Relaxed crystal structures

BaCuTeF (P21/m), no spin, relaxed in r2SCAN+rVV10:
{"group": "P2_1/m", "cell": {"a": 4.429, "b": 4.392, "c": 9.3, "beta": 91.66}, "sites": [["Ba", "2e", 0.2381, 0.25, 0.343], ["Cu", "2e", 0.8094, 0.25, 0.0023], ["Te", "2e", 0.2814, 0.25, 0.8403], ["F", "2e", 0.7488, 0.25, 0.4998]]}
